Relaxed structures from a DFT study of Te on Se's site in free-standing monolayer GaSe

They can include metastable forms and reference structures, such as a clean host or a free molecule. Learned potentials proposed many of the starting structures, and made any amorphous part.

A slab (Ga72Se71Te, charge -2), relaxed in r2SCAN+rVV10:
144
Lattice="22.5035 0 0 -11.2517 19.4886 0 0 0 21" pbc="T T F"
Se 3.874 2.026 7.618
Se 1.812 5.609 7.566
Se 7.562 2.141 7.805
Se 11.297 2.16 7.843
Se 5.607 5.397 7.791
Se 9.386 5.409 7.815
Se 3.763 8.725 7.79
Se 7.502 8.674 7.814
Se 11.259 8.669 7.849
Se 1.879 11.943 7.847
Se 5.646 11.952 7.844
Se 15.056 2.168 7.891
Se 13.144 5.413 7.865
Se 16.896 5.414 7.893
Se -3.748 8.659 7.885
Se -0.029 8.698 7.861
Se 15.009 8.664 7.88
Se -5.623 11.918 7.891
Se -1.879 11.928 7.872
Se 9.385 11.93 7.87
Se 13.13 11.923 7.884
Se -7.506 15.173 7.899
Se -3.74 15.152 7.877
Se 0.016 15.168 7.873
Se 3.778 15.186 7.882
Se 7.533 15.207 7.897
Se 11.263 15.184 7.906
Se -5.614 18.371 7.885
Se -1.847 18.393 7.854
Se 1.912 18.415 7.882
Se 5.678 18.436 7.93
Se 18.859 2.195 8.041
Se 0.188 2.287 8.04
Se -1.874 5.367 7.996
Se -9.413 18.446 8.021
Se 9.46 18.492 8.048
Ga 5.568 3.19 8.909
Ga 3.66 6.463 8.888
Ga 7.471 6.481 8.945
Ga 7.515 0.003 8.995
Ga 11.268 0.003 9.015
Ga 3.783 0.067 9.03
Ga 9.39 3.234 8.978
Ga 13.157 3.241 9.02
Ga 0.071 6.495 8.988
Ga 11.242 6.491 8.994
Ga 15.017 6.491 9.036
Ga -5.615 9.744 9.04
Ga 9.365 9.743 8.996
Ga 13.126 9.748 9.025
Ga -1.872 9.762 9.037
Ga 1.886 9.751 8.978
Ga 5.615 9.76 8.974
Ga -7.499 13.01 9.046
Ga -3.739 13.001 9.043
Ga 0.008 12.999 9.024
Ga 3.761 13.004 9.012
Ga 7.509 13.024 9.024
Ga 11.253 13.015 9.043
Ga -1.865 16.243 9.029
Ga 1.892 16.25 9.034
Ga 15.035 0.011 9.059
Ga 16.922 3.259 9.083
Ga 2.411 3.571 9.146
Ga -3.738 6.497 9.074
Ga -5.609 16.238 9.05
Ga -9.372 16.262 9.092
Ga 5.651 16.264 9.062
Ga 9.408 16.284 9.092
Ga 18.792 0.024 9.153
Ga -1.684 3.22 9.238
Ga 0.075 0.205 9.252
Ga 5.504 3.213 11.342
Ga 3.644 6.377 11.318
Ga 7.504 0.013 11.428
Ga 11.247 0.004 11.447
Ga 9.354 3.237 11.407
Ga 0.064 6.456 11.436
Ga 7.465 6.477 11.372
Ga 11.228 6.488 11.426
Ga 1.888 9.728 11.41
Ga 5.596 9.717 11.404
Ga 9.355 9.73 11.427
Ga 3.75 12.981 11.444
Ga 15.001 0.001 11.492
Ga 3.768 0.068 11.477
Ga 1.673 3.036 11.511
Ga 13.111 3.241 11.45
Ga 16.847 3.249 11.506
Ga -3.757 6.507 11.497
Ga 15.002 6.492 11.468
Ga -5.621 9.746 11.471
Ga -1.87 9.741 11.465
Ga 13.119 9.742 11.455
Ga -7.499 13.001 11.477
Ga -3.738 12.995 11.474
Ga 0.007 12.986 11.455
Ga 7.483 12.979 11.454
Ga 11.247 13 11.475
Ga -9.371 16.241 11.516
Ga -5.618 16.24 11.479
Ga -1.872 16.244 11.461
Ga 1.877 16.239 11.465
Ga 5.626 16.238 11.494
Ga 9.36 16.22 11.515
Ga 7.496 19.486 11.581
Ga -0.017 0.086 11.711
Ga -1.825 3.199 11.7
Se 7.478 2.185 12.538
Se 5.585 5.394 12.475
Se 3.743 8.607 12.524
Se 11.23 2.172 12.596
Se 14.955 2.169 12.646
Se 1.875 5.385 12.632
Se 9.345 5.411 12.559
Se 13.102 5.416 12.598
Se -1.87 5.484 12.641
Se 7.482 8.636 12.559
Se -3.757 8.684 12.646
Se 0.015 8.661 12.579
Se 11.234 8.653 12.591
Se 14.992 8.666 12.618
Se -5.622 11.912 12.628
Se -1.864 11.912 12.628
Se 1.881 11.895 12.595
Se 5.615 11.877 12.593
Se 9.365 11.888 12.602
Se 13.124 11.901 12.622
Se 3.741 15.139 12.622
Se -3.734 15.155 12.634
Se 0.003 15.154 12.616
Se -5.597 18.403 12.605
Se -1.873 18.412 12.604
Se 1.86 18.404 12.622
Se 3.801 2.161 12.695
Se 18.652 2.173 12.718
Se 16.857 5.428 12.658
Se -7.484 15.144 12.657
Se 7.478 15.113 12.65
Se 11.252 15.138 12.668
Se 9.328 18.32 12.727
Se -9.316 18.388 12.664
Se 5.588 18.385 12.683
Te -0.229 2.05 13.434

A slab (Ga72Se71Te, charge -2), relaxed in r2SCAN+rVV10:
144
Lattice="22.5035 0 0 -11.2517 19.4886 0 0 0 21" pbc="T T F"
Se 1.866 5.52 7.511
Se 3.843 2.107 7.565
Se 7.561 2.149 7.656
Se 11.295 2.157 7.67
Se 15.041 2.154 7.713
Se 5.636 5.412 7.655
Se 9.397 5.424 7.66
Se 13.143 5.422 7.697
Se 16.884 5.415 7.717
Se -3.759 8.663 7.723
Se -0.02 8.658 7.707
Se 3.759 8.679 7.675
Se 7.51 8.684 7.679
Se 11.259 8.689 7.7
Se 15 8.681 7.72
Se -5.64 11.935 7.733
Se -1.881 11.903 7.723
Se 1.876 11.909 7.703
Se 5.634 11.923 7.714
Se 9.384 11.948 7.737
Se 13.12 11.95 7.74
Se 0.011 15.147 7.714
Se -3.75 15.154 7.724
Se 3.771 15.162 7.741
Se -5.616 18.399 7.727
Se -1.847 18.388 7.692
Se 1.907 18.397 7.718
Se 0.039 2.231 7.79
Se -1.893 5.348 7.849
Se -7.524 15.204 7.765
Se 7.515 15.188 7.77
Se 11.242 15.213 7.786
Se 5.666 18.417 7.786
Se 18.831 2.173 7.922
Se -9.419 18.49 7.868
Se 9.412 18.457 7.909
Ga 5.639 3.217 8.785
Ga 9.413 3.249 8.814
Ga 13.16 3.243 8.846
Ga 2.052 3.372 8.777
Ga 3.712 6.474 8.792
Ga 7.502 6.499 8.811
Ga 11.258 6.509 8.838
Ga 1.873 9.729 8.846
Ga 5.621 9.744 8.849
Ga -3.727 19.484 8.843
Ga 0.024 19.486 8.847
Ga 15.029 0 8.903
Ga 3.772 0.053 8.917
Ga 16.888 3.26 8.92
Ga 0.037 6.469 8.856
Ga 15.016 6.502 8.868
Ga 18.741 6.499 8.911
Ga -1.877 9.731 8.882
Ga -5.625 9.76 8.88
Ga 9.374 9.767 8.859
Ga 13.126 9.775 8.874
Ga -7.511 13.036 8.902
Ga -3.747 12.994 8.884
Ga 0.004 12.98 8.871
Ga 3.752 12.987 8.876
Ga 7.494 13.016 8.899
Ga 11.25 13.047 8.915
Ga -1.865 16.233 8.868
Ga 1.886 16.234 8.88
Ga -5.618 16.255 8.899
Ga 5.64 16.253 8.937
Ga -9.395 16.312 8.955
Ga 9.37 16.271 9.015
Ga -1.75 3.208 9.139
Ga 7.511 19.482 9.065
Ga -0.011 0.145 9.162
Ga 1.99 2.884 11.157
Ga 5.677 3.227 11.22
Ga 9.415 3.249 11.242
Ga 3.648 6.352 11.228
Ga 7.494 6.497 11.239
Ga 13.127 3.243 11.277
Ga 16.821 3.243 11.338
Ga 0.029 6.386 11.294
Ga 11.246 6.509 11.268
Ga 15.001 6.505 11.301
Ga 18.717 6.512 11.333
Ga -1.868 9.7 11.314
Ga 1.868 9.695 11.277
Ga 5.591 9.687 11.278
Ga -5.634 9.769 11.312
Ga 9.367 9.761 11.29
Ga 13.12 9.775 11.304
Ga -7.514 13.045 11.334
Ga -3.74 12.979 11.315
Ga 0.004 12.963 11.302
Ga 3.738 12.96 11.307
Ga 7.464 12.979 11.329
Ga 11.245 13.057 11.347
Ga -5.605 16.242 11.329
Ga -1.863 16.226 11.3
Ga 1.874 16.221 11.311
Ga -3.697 19.485 11.274
Ga 0.02 19.484 11.278
Ga 3.756 19.475 11.336
Ga 3.861 0.022 11.362
Ga 0.594 0.816 11.443
Ga 5.619 16.232 11.373
Ga 9.317 16.316 11.445
Ga -9.411 16.354 11.381
Ga 7.55 19.428 11.495
Ga 20.668 3.165 11.629
Se 7.573 2.174 12.399
Se 11.258 2.166 12.429
Se 1.845 5.168 12.377
Se 5.627 5.402 12.36
Se 9.373 5.416 12.405
Se 13.108 5.42 12.43
Se 0.016 8.598 12.436
Se 3.721 8.557 12.398
Se 7.497 8.646 12.427
Se 11.244 8.668 12.441
Se -1.836 18.397 12.443
Se 3.949 2.177 12.511
Se 14.938 2.163 12.486
Se 18.602 2.174 12.545
Se 16.837 5.431 12.492
Se -1.92 5.492 12.492
Se -3.777 8.691 12.482
Se 14.987 8.679 12.456
Se 5.592 11.84 12.458
Se -5.635 11.933 12.472
Se -1.865 11.879 12.463
Se 1.867 11.861 12.451
Se 9.368 11.91 12.467
Se 13.122 11.928 12.479
Se -3.724 15.138 12.471
Se -0.001 15.129 12.46
Se 3.72 15.116 12.478
Se 7.445 15.086 12.531
Se -7.502 15.203 12.492
Se 11.249 15.19 12.533
Se -5.508 18.388 12.486
Se 1.857 18.389 12.461
Se 5.556 18.377 12.547
Se -9.277 18.508 12.531
Se 9.341 18.357 12.618
Te -0.408 2.087 13.489

A slab (Ga72Se71Te, charge -2), relaxed in HSE06:
144
Lattice="22.6561 0 0 -11.328 19.6207 0 0 0 21" pbc="T T F"
Se 7.644 2.148 7.822
Se 3.794 8.819 7.819
Se -0.005 2.177 7.937
Se 3.819 2.16 7.861
Se 11.361 2.175 7.908
Se 15.111 2.175 7.928
Se 9.468 5.447 7.894
Se 13.235 5.449 7.92
Se 17.005 5.443 7.941
Se 1.892 5.497 7.86
Se 5.698 5.469 7.87
Se -3.767 8.711 7.933
Se -0.002 8.718 7.939
Se 7.563 8.745 7.893
Se 11.339 8.727 7.911
Se 15.113 8.72 7.928
Se -5.661 11.992 7.93
Se -1.888 11.993 7.923
Se 1.882 12.008 7.915
Se 5.676 12.021 7.908
Se 9.448 12.008 7.92
Se 13.22 11.999 7.928
Se -7.556 15.273 7.934
Se -3.774 15.259 7.923
Se 0.002 15.262 7.92
Se 3.778 15.27 7.926
Se 7.551 15.269 7.928
Se 11.329 15.275 7.941
Se -5.667 18.53 7.94
Se -1.876 18.517 7.916
Se 1.897 18.528 7.926
Se 18.88 2.188 7.999
Se -1.871 5.417 8.001
Se 5.668 18.533 7.95
Se 9.447 18.527 7.999
Se -9.46 18.562 8.002
Ga 7.558 0.023 9.049
Ga 5.698 3.248 8.993
Ga 9.446 3.251 9.041
Ga 7.559 6.544 9.024
Ga 3.774 6.584 8.989
Ga 1.911 9.805 9.049
Ga 5.651 9.825 9.04
Ga 11.33 0 9.065
Ga 15.109 0.001 9.087
Ga 18.891 0.006 9.115
Ga -0.007 0.141 9.133
Ga 3.776 0.076 9.092
Ga -1.77 3.193 9.132
Ga 13.229 3.263 9.073
Ga 16.994 3.26 9.102
Ga -3.749 6.522 9.097
Ga 0.066 6.503 9.09
Ga 11.335 6.536 9.056
Ga 15.122 6.533 9.079
Ga -5.648 9.806 9.077
Ga -1.873 9.807 9.078
Ga 9.44 9.818 9.056
Ga 13.222 9.813 9.07
Ga -7.548 13.096 9.077
Ga -3.768 13.085 9.076
Ga 0.001 13.083 9.072
Ga 3.777 13.083 9.065
Ga 7.553 13.095 9.073
Ga 11.331 13.099 9.079
Ga -9.442 16.383 9.098
Ga -5.66 16.365 9.078
Ga -1.885 16.35 9.073
Ga 1.888 16.351 9.076
Ga 5.668 16.354 9.087
Ga 9.432 16.358 9.102
Ga 2.94 3.878 9.575
Ga 5.564 3.288 11.433
Ga 3.741 6.438 11.428
Ga 7.548 0.04 11.512
Ga 11.318 0.002 11.522
Ga 15.092 -0.002 11.545
Ga 9.405 3.251 11.5
Ga 13.199 3.264 11.527
Ga -3.777 6.548 11.548
Ga 7.544 6.536 11.477
Ga 11.32 6.534 11.51
Ga 15.106 6.535 11.535
Ga -5.656 9.811 11.532
Ga -1.878 9.809 11.532
Ga 1.922 9.786 11.512
Ga 5.629 9.788 11.499
Ga 9.431 9.807 11.51
Ga 13.214 9.809 11.525
Ga -7.548 13.086 11.533
Ga -3.768 13.085 11.531
Ga 0.003 13.078 11.527
Ga 3.773 13.07 11.522
Ga 7.538 13.069 11.527
Ga 11.325 13.085 11.535
Ga -9.434 16.346 11.549
Ga 1.882 16.347 11.532
Ga 5.657 16.341 11.545
Ga -5.66 16.36 11.532
Ga -1.889 16.354 11.528
Ga 3.779 0.048 11.553
Ga 1.765 3.198 11.61
Ga 16.948 3.265 11.552
Ga 20.735 3.254 11.604
Ga 0.043 6.518 11.552
Ga 9.414 16.315 11.552
Ga 7.537 19.612 11.571
Ga 11.297 19.6 11.605
Se 9.434 5.446 12.642
Se 5.668 5.453 12.61
Se 7.545 8.717 12.642
Se 7.547 2.193 12.664
Se 11.31 2.183 12.665
Se 15.06 2.174 12.706
Se 18.792 2.174 12.725
Se -1.904 5.484 12.7
Se 13.206 5.451 12.674
Se 16.978 5.455 12.702
Se -3.779 8.737 12.695
Se 0.009 8.738 12.669
Se 3.785 8.707 12.662
Se 11.322 8.717 12.665
Se 15.101 8.724 12.679
Se -5.661 11.992 12.681
Se -1.886 11.996 12.685
Se 1.888 11.984 12.665
Se 5.658 11.973 12.665
Se 9.436 11.981 12.674
Se 13.218 11.986 12.679
Se -7.539 15.249 12.696
Se 3.763 15.249 12.683
Se 7.525 15.225 12.706
Se 11.326 15.246 12.702
Se -3.77 15.259 12.685
Se -0.003 15.258 12.683
Se -9.419 18.5 12.701
Se -5.644 18.529 12.671
Se -1.893 18.533 12.666
Se 1.871 18.525 12.683
Se 5.633 18.513 12.707
Se 9.39 18.457 12.725
Se 3.831 2.171 12.757
Se 1.907 5.501 12.757
Te -0.143 2.098 13.181

A slab (Ga72Se71Te, charge -2), relaxed in HSE06:
144
Lattice="22.6561 0 0 -11.328 19.6207 0 0 0 21" pbc="T T F"
Se 3.872 2.123 7.543
Se 1.877 5.559 7.505
Se 7.612 2.167 7.637
Se 5.673 5.454 7.64
Se 9.46 5.464 7.646
Se 11.371 2.173 7.655
Se 15.141 2.169 7.703
Se 13.231 5.461 7.685
Se 16.998 5.451 7.712
Se -3.786 8.721 7.715
Se -0.021 8.716 7.7
Se 3.782 8.739 7.668
Se 7.56 8.747 7.669
Se 15.1 8.742 7.71
Se 11.334 8.751 7.69
Se -5.681 12.016 7.723
Se -1.895 11.983 7.711
Se 1.887 11.99 7.694
Se 5.67 12.006 7.705
Se 9.446 12.033 7.73
Se 13.205 12.034 7.732
Se 0.009 15.249 7.701
Se -3.777 15.256 7.709
Se 3.795 15.265 7.731
Se -5.655 18.525 7.711
Se -1.859 18.513 7.675
Se 1.919 18.521 7.704
Se 0.034 2.25 7.781
Se -1.907 5.384 7.841
Se -7.579 15.309 7.754
Se 7.564 15.294 7.767
Se 11.313 15.322 7.788
Se 5.704 18.542 7.78
Se 18.954 2.186 7.911
Se -9.482 18.618 7.853
Se 9.479 18.587 7.914
Ga 5.678 3.242 8.759
Ga 9.477 3.272 8.791
Ga 13.247 3.266 8.827
Ga 2.066 3.393 8.754
Ga 0.033 6.512 8.844
Ga 3.737 6.519 8.777
Ga 7.553 6.546 8.792
Ga 11.334 6.555 8.819
Ga 1.883 9.796 8.833
Ga 5.658 9.812 8.835
Ga 9.437 9.837 8.844
Ga -1.88 16.344 8.846
Ga -3.752 19.618 8.817
Ga 0.023 19.618 8.825
Ga 15.128 -0.001 8.886
Ga 3.797 0.057 8.895
Ga 17.002 3.279 8.906
Ga 15.116 6.548 8.853
Ga 18.868 6.543 8.899
Ga -5.666 9.827 8.864
Ga -1.891 9.798 8.867
Ga 13.214 9.843 8.858
Ga -7.564 13.126 8.886
Ga -3.775 13.083 8.865
Ga 0.001 13.069 8.853
Ga 3.775 13.076 8.861
Ga 7.542 13.106 8.886
Ga 11.324 13.139 8.904
Ga 1.896 16.344 8.861
Ga -9.459 16.431 8.942
Ga -5.658 16.367 8.876
Ga 5.674 16.364 8.925
Ga 9.429 16.387 9.013
Ga -1.77 3.23 9.126
Ga 7.561 19.617 9.059
Ga -0.003 0.153 9.151
Ga 2.021 2.907 11.161
Ga 5.725 3.253 11.219
Ga 9.48 3.273 11.243
Ga 3.674 6.394 11.238
Ga 7.545 6.543 11.244
Ga 13.214 3.267 11.283
Ga 16.93 3.263 11.348
Ga 0.027 6.428 11.308
Ga 11.322 6.556 11.274
Ga 15.101 6.552 11.309
Ga 18.846 6.556 11.346
Ga -5.673 9.836 11.321
Ga -1.882 9.768 11.323
Ga 1.878 9.759 11.289
Ga 5.626 9.754 11.288
Ga 9.43 9.831 11.299
Ga 13.207 9.844 11.313
Ga 3.759 13.048 11.317
Ga -7.567 13.135 11.342
Ga -3.767 13.068 11.321
Ga 0 13.051 11.31
Ga 7.511 13.068 11.34
Ga -1.879 16.337 11.303
Ga 1.882 16.331 11.317
Ga -5.645 16.355 11.332
Ga -3.722 19.619 11.274
Ga 0.017 19.616 11.281
Ga 3.773 19.606 11.344
Ga 3.886 0.03 11.365
Ga 11.319 13.15 11.361
Ga 5.65 16.341 11.387
Ga -9.475 16.473 11.393
Ga 0.602 0.829 11.459
Ga 9.369 16.432 11.469
Ga 7.59 19.556 11.514
Ga 20.797 3.186 11.641
Se 7.629 2.189 12.394
Se 11.333 2.182 12.427
Se 1.86 5.205 12.379
Se 5.668 5.439 12.359
Se 9.437 5.454 12.402
Se 13.195 5.458 12.431
Se 3.746 8.616 12.401
Se 0.013 8.657 12.44
Se 7.547 8.706 12.428
Se 11.319 8.729 12.443
Se -1.851 18.522 12.439
Se 3.993 2.195 12.51
Se 15.033 2.177 12.487
Se -1.933 5.529 12.501
Se 16.948 5.469 12.494
Se 15.087 8.74 12.459
Se -3.804 8.752 12.486
Se 1.876 11.942 12.455
Se 5.626 11.921 12.462
Se -5.675 12.016 12.473
Se -1.882 11.962 12.464
Se 9.429 11.993 12.472
Se 13.21 12.012 12.483
Se -3.752 15.243 12.469
Se -0.006 15.233 12.459
Se 3.737 15.217 12.482
Se 7.486 15.185 12.539
Se -7.552 15.309 12.492
Se 11.325 15.299 12.538
Se -5.545 18.517 12.478
Se 1.862 18.514 12.461
Se -9.33 18.642 12.536
Se 18.718 2.188 12.553
Se 5.578 18.5 12.553
Se 9.372 18.471 12.651
Te -0.44 2.087 13.495

A slab (Ga72Se71Te), relaxed in HSE06:
144
Lattice="22.6561 0 0 -11.328 19.6207 0 0 0 21" pbc="T T F"
Se 3.773 2.183 8.013
Se 7.556 2.18 7.983
Se 11.332 2.18 7.98
Se 15.108 2.18 7.987
Se 18.889 2.183 8.017
Se -1.885 5.446 8.015
Se 1.889 5.446 8.013
Se 5.666 5.451 7.985
Se 9.444 5.452 7.978
Se 13.22 5.452 7.98
Se 16.996 5.451 7.989
Se -3.771 8.723 7.985
Se 0.003 8.717 7.998
Se 3.778 8.724 7.983
Se 7.555 8.723 7.978
Se 11.332 8.723 7.977
Se 15.108 8.722 7.981
Se -5.659 11.993 7.982
Se -1.884 11.992 7.988
Se 1.89 11.992 7.987
Se 5.666 11.994 7.98
Se 9.443 11.993 7.981
Se 13.22 11.993 7.981
Se -7.547 15.263 7.986
Se -3.773 15.264 7.988
Se 0.004 15.263 7.987
Se 3.78 15.264 7.989
Se 7.554 15.264 7.987
Se 11.331 15.264 7.989
Se -9.442 18.535 8.015
Se -5.665 18.535 7.998
Se -1.886 18.532 7.987
Se 1.893 18.532 7.989
Se 5.672 18.535 8
Se 9.447 18.536 8.017
Se 0.003 2.182 8.074
Ga 7.556 0.003 9.142
Ga 11.331 0.002 9.138
Ga 15.106 0.003 9.145
Ga 5.676 3.274 9.143
Ga 9.446 3.272 9.133
Ga 13.218 3.272 9.134
Ga 16.988 3.274 9.148
Ga -3.779 6.548 9.147
Ga 3.785 6.548 9.143
Ga 7.557 6.543 9.133
Ga 11.331 6.543 9.131
Ga 15.106 6.543 9.136
Ga -5.662 9.814 9.135
Ga -1.886 9.812 9.143
Ga 1.893 9.813 9.142
Ga 5.669 9.814 9.133
Ga 9.444 9.812 9.131
Ga 13.219 9.812 9.132
Ga -7.548 13.081 9.135
Ga -3.773 13.082 9.139
Ga 0.003 13.083 9.14
Ga 3.78 13.082 9.138
Ga 7.555 13.081 9.135
Ga 11.331 13.081 9.136
Ga -9.435 16.345 9.147
Ga 9.441 16.345 9.148
Ga -5.661 16.351 9.143
Ga -1.884 16.352 9.14
Ga 1.891 16.352 9.141
Ga 5.668 16.351 9.145
Ga 3.779 0.002 9.161
Ga 18.883 0.002 9.164
Ga 1.906 3.28 9.195
Ga 20.758 3.28 9.196
Ga 0.003 6.542 9.161
Ga 11.332 19.606 9.196
Ga 7.561 0.002 11.599
Ga 11.331 0.002 11.595
Ga 15.101 0.002 11.602
Ga 5.698 3.275 11.598
Ga 9.452 3.273 11.589
Ga 13.211 3.273 11.591
Ga 16.965 3.275 11.603
Ga 0.003 6.55 11.617
Ga 7.561 6.545 11.589
Ga 11.331 6.544 11.587
Ga 15.101 6.545 11.592
Ga -3.791 6.566 11.602
Ga 3.797 6.567 11.598
Ga -5.666 9.819 11.591
Ga -1.888 9.817 11.6
Ga 1.895 9.817 11.599
Ga 5.673 9.819 11.589
Ga 9.445 9.811 11.587
Ga 13.218 9.811 11.588
Ga -7.546 13.075 11.591
Ga -3.773 13.082 11.595
Ga 0.003 13.084 11.597
Ga 3.779 13.082 11.595
Ga 7.552 13.074 11.591
Ga 11.331 13.076 11.593
Ga -9.425 16.324 11.602
Ga -5.658 16.347 11.6
Ga 5.664 16.347 11.602
Ga 9.431 16.325 11.603
Ga -1.883 16.352 11.597
Ga 1.89 16.352 11.597
Ga -7.542 19.618 11.617
Ga 7.548 19.618 11.62
Ga 1.955 3.309 11.651
Ga 20.707 3.309 11.652
Ga 11.332 19.548 11.652
Se 11.331 2.183 12.747
Se 5.678 5.458 12.747
Se 9.447 5.454 12.741
Se 13.214 5.454 12.743
Se 7.558 8.724 12.742
Se 11.331 8.722 12.741
Se 15.104 8.725 12.744
Se -5.661 11.992 12.748
Se 5.667 11.992 12.747
Se 9.442 11.987 12.743
Se 13.22 11.988 12.744
Se 3.835 2.182 12.772
Se 7.577 2.183 12.752
Se 15.085 2.182 12.755
Se 18.828 2.182 12.776
Se -1.912 5.5 12.774
Se 1.919 5.501 12.772
Se 16.983 5.459 12.753
Se -3.783 8.741 12.755
Se 0.004 8.735 12.756
Se 3.791 8.741 12.752
Se -1.885 11.997 12.75
Se 1.891 11.996 12.75
Se -7.537 15.244 12.755
Se 7.544 15.243 12.756
Se 11.331 15.249 12.753
Se -3.769 15.26 12.75
Se 0.003 15.262 12.751
Se 3.775 15.259 12.751
Se -9.409 18.484 12.774
Se -5.649 18.526 12.756
Se -1.881 18.531 12.75
Se 1.886 18.531 12.751
Se 5.655 18.526 12.759
Se 9.416 18.485 12.776
Te 0.005 2.183 13.023

A slab (Ga72Se71Te, charge -1, net moment 1 μB), relaxed in HSE06:
144
Lattice="22.6561 0 0 -11.328 19.6207 0 0 0 21" pbc="T T F"
Se 3.828 2.111 7.829
Se 1.854 5.529 7.829
Se 7.576 2.17 7.894
Se 11.35 2.179 7.907
Se 15.134 2.184 7.931
Se 5.656 5.446 7.884
Se 9.445 5.449 7.898
Se 13.227 5.451 7.916
Se 17.006 5.453 7.936
Se -3.769 8.723 7.933
Se -0.008 8.736 7.931
Se 3.78 8.746 7.894
Se 7.553 8.725 7.898
Se 11.335 8.724 7.909
Se 15.112 8.722 7.925
Se -5.656 11.995 7.93
Se -1.884 12.001 7.925
Se 1.893 12.005 7.915
Se 5.674 12.01 7.907
Se 9.446 11.999 7.917
Se 13.222 11.997 7.925
Se -7.546 15.265 7.933
Se -3.765 15.259 7.925
Se 0.012 15.267 7.924
Se 3.793 15.276 7.926
Se 7.571 15.285 7.931
Se 11.338 15.271 7.936
Se -5.655 18.516 7.932
Se -1.873 18.527 7.915
Se 1.91 18.538 7.926
Se 18.942 2.2 8.011
Se -1.884 5.436 7.993
Se -9.451 18.541 7.993
Se 5.697 18.55 7.954
Se 9.488 18.575 8.011
Se 0.11 2.243 8.061
Ga 5.63 3.259 9.032
Ga 9.444 3.263 9.05
Ga 3.749 6.516 9.032
Ga 7.539 6.533 9.038
Ga 5.66 9.817 9.05
Ga 3.795 0.016 9.086
Ga 7.562 0.006 9.061
Ga 11.338 0.004 9.066
Ga 15.123 0.008 9.088
Ga 18.908 0.016 9.138
Ga 13.231 3.268 9.067
Ga 17.017 3.278 9.103
Ga -3.77 6.547 9.102
Ga 0.024 6.549 9.086
Ga 11.326 6.538 9.056
Ga 15.113 6.539 9.077
Ga -5.655 9.813 9.079
Ga -1.882 9.824 9.084
Ga 1.898 9.816 9.061
Ga 9.437 9.81 9.056
Ga 13.219 9.812 9.07
Ga -7.546 13.087 9.08
Ga -3.764 13.087 9.081
Ga 0.009 13.087 9.074
Ga 3.785 13.087 9.066
Ga 7.558 13.094 9.067
Ga 11.331 13.088 9.077
Ga -5.649 16.349 9.084
Ga -9.431 16.352 9.102
Ga -1.878 16.355 9.074
Ga 1.901 16.358 9.076
Ga 5.681 16.363 9.088
Ga 9.459 16.368 9.103
Ga 0.045 0.076 9.195
Ga -1.799 3.271 9.195
Ga 2.14 3.416 9.159
Ga 3.785 0.025 11.548
Ga 7.558 0.012 11.517
Ga 11.328 0.005 11.523
Ga 15.104 0.003 11.545
Ga 5.609 3.277 11.479
Ga 9.429 3.265 11.505
Ga 13.207 3.269 11.523
Ga 0.026 6.536 11.548
Ga 3.755 6.489 11.479
Ga 7.542 6.534 11.494
Ga 11.321 6.538 11.511
Ga 15.104 6.541 11.533
Ga -5.662 9.817 11.535
Ga -1.885 9.818 11.539
Ga 1.902 9.809 11.517
Ga 5.654 9.804 11.505
Ga 9.435 9.805 11.511
Ga 13.214 9.809 11.525
Ga -7.545 13.079 11.535
Ga -3.767 13.086 11.537
Ga 0.008 13.083 11.53
Ga 3.78 13.078 11.523
Ga 7.546 13.073 11.523
Ga 11.329 13.08 11.533
Ga -5.656 16.349 11.539
Ga 5.667 16.349 11.545
Ga -1.882 16.356 11.53
Ga 1.892 16.353 11.531
Ga 18.882 0.001 11.593
Ga 1.871 3.26 11.608
Ga 16.97 3.272 11.556
Ga -3.785 6.562 11.555
Ga -9.425 16.332 11.555
Ga 9.431 16.33 11.556
Ga 20.754 3.276 11.66
Ga 11.327 19.606 11.66
Se 7.546 2.192 12.647
Se 5.665 5.45 12.644
Se 3.783 8.709 12.647
Se 3.822 2.177 12.731
Se 11.319 2.185 12.671
Se 15.075 2.183 12.696
Se 18.815 2.184 12.743
Se -1.901 5.51 12.717
Se 1.909 5.491 12.731
Se 9.434 5.451 12.654
Se 13.206 5.453 12.672
Se 16.98 5.461 12.703
Se -3.783 8.744 12.702
Se 0.009 8.738 12.679
Se 7.55 8.714 12.654
Se 11.323 8.717 12.667
Se 15.101 8.725 12.681
Se -5.658 11.994 12.688
Se -1.879 12 12.691
Se 1.896 11.992 12.676
Se 5.664 11.98 12.671
Se 9.437 11.981 12.672
Se 13.218 11.985 12.681
Se -7.535 15.242 12.703
Se 7.541 15.234 12.696
Se 11.332 15.245 12.703
Se -3.763 15.263 12.691
Se 0.005 15.263 12.682
Se 3.775 15.256 12.683
Se -9.395 18.49 12.717
Se -5.644 18.529 12.679
Se -1.883 18.537 12.676
Se 1.883 18.532 12.683
Se 5.648 18.521 12.712
Se 9.411 18.472 12.743
Te -0.083 2.132 13.171
